Relaxed surfaces of N7Ti8Cd4 (P-3m1)

Miller indices refer to the conventional cell with roughly a = 3.0 Å, c = 29.3 Å. A slab's termination, or an adsorbate's site, needn't be the most stable one. Unless it was free, the lattice is the bulk crystal's, which may come from another functional.

A (01-15) slab (20 Cd, 35 N and 40 Ti atoms), relaxed in r2SCAN with the first 45 atoms held:
95
Lattice="3.0136 0 0 -1.5068 32.1217 0 0 0 28.5261" pbc="T T F"
Ti 1.507 8.048 11.637
Ti 1.507 29.584 11.583
Cd 1.507 16.358 11.751
N 0 31.061 11.878
Cd 0 13.643 12.006
Ti 0 21.953 12.12
Ti 0 0.417 12.173
Cd 1.507 19.401 12.302
N 1.507 1.875 12.478
N 1.507 23.301 12.472
Ti 0 3.322 12.786
Ti 0 24.775 12.769
N 1.507 4.8 13.081
N 1.507 26.262 13.06
Ti 0 6.286 13.372
Ti 0 27.74 13.355
N 1.507 7.761 13.669
N 1.507 29.187 13.664
Cd 1.507 11.661 13.839
Ti 0 9.109 14.022
Ti 0 30.644 13.968
Cd 0 17.419 14.135
N 0 0 14.263
Cd 1.507 14.703 14.391
Ti 1.507 23.013 14.504
Ti 1.507 1.478 14.558
Cd 0 20.461 14.687
N 0 2.935 14.862
N 0 24.361 14.857
Ti 1.507 4.382 15.171
Ti 1.507 25.836 15.154
N 0 27.322 15.445
N 0 5.86 15.466
Ti 1.507 28.8 15.74
Ti 1.507 7.346 15.757
N 0 30.247 16.049
N 0 8.821 16.054
Cd 0 12.721 16.224
Ti 1.507 10.169 16.406
Ti 1.507 31.704 16.353
Cd 1.507 18.479 16.52
N 1.507 1.06 16.648
Cd 0 15.763 16.775
Ti 0 2.538 16.943
Ti 0 24.073 16.889
Cd 1.507 17.533 7.236
Ti 0 20.068 7.457
N 1.507 21.369 7.608
Ti 0 22.783 8.149
N 1.507 24.259 8.309
Cd 0 15.213 8.644
Ti 0 25.657 8.755
N 1.507 27.13 8.878
Ti 0 28.563 9.337
N 1.507 30.057 9.467
Cd 1.507 12.745 9.553
Ti 1.507 20.878 9.703
Cd 0 18.262 9.864
Ti 0 31.471 9.925
N 0 0.841 10.063
N 0 22.285 10.107
Ti 1.507 23.74 10.426
Ti 1.507 2.283 10.523
N 0 3.769 10.664
N 0 25.234 10.687
Ti 1.507 26.728 11.01
Ti 1.507 5.187 11.118
N 0 6.723 11.244
Cd 0 10.556 11.172
N 0 28.152 11.303
N 1.507 3.97 17.223
N 1.507 25.399 17.282
Cd 1.507 21.565 17.354
Ti 0 26.935 17.408
Ti 0 5.394 17.516
N 1.507 6.888 17.839
N 1.507 28.353 17.862
Ti 0 29.839 18.003
Ti 0 8.381 18.1
N 1.507 9.837 18.419
N 1.507 31.28 18.463
Ti 1.507 0.65 18.601
Cd 1.507 13.86 18.662
Ti 0 11.244 18.823
Cd 0 19.377 18.973
N 0 2.065 19.059
Ti 1.507 3.559 19.189
N 0 4.991 19.648
Ti 1.507 6.465 19.771
Cd 1.507 16.908 19.882
N 0 7.863 20.217
Ti 1.507 9.339 20.377
N 0 10.753 20.918
Ti 1.507 12.054 21.069
Cd 0 14.589 21.29

A (0001) slab (4 Cd, 7 N and 8 Ti atoms), relaxed in r2SCAN:
19
Lattice="3.0136 0 0 -1.5068 2.6099 0 0 0 41.4667" pbc="T T F"
Cd 1.507 0.87 7.182
Cd 0 1.74 9.892
Ti 1.507 0.87 12.319
N 0 0 13.402
Ti 0 1.74 14.633
N 1.507 0.87 15.872
Ti 0 0 17.098
N 0 1.74 18.296
Ti 1.507 0.87 19.507
N 0 0 20.733
Ti 0 1.74 21.96
N 1.507 0.87 23.171
Ti 0 0 24.369
N 0 1.74 25.594
Ti 1.507 0.87 26.834
N 0 0 28.064
Ti 0 1.74 29.148
Cd 1.507 0.87 31.574
Cd 0 1.74 34.285
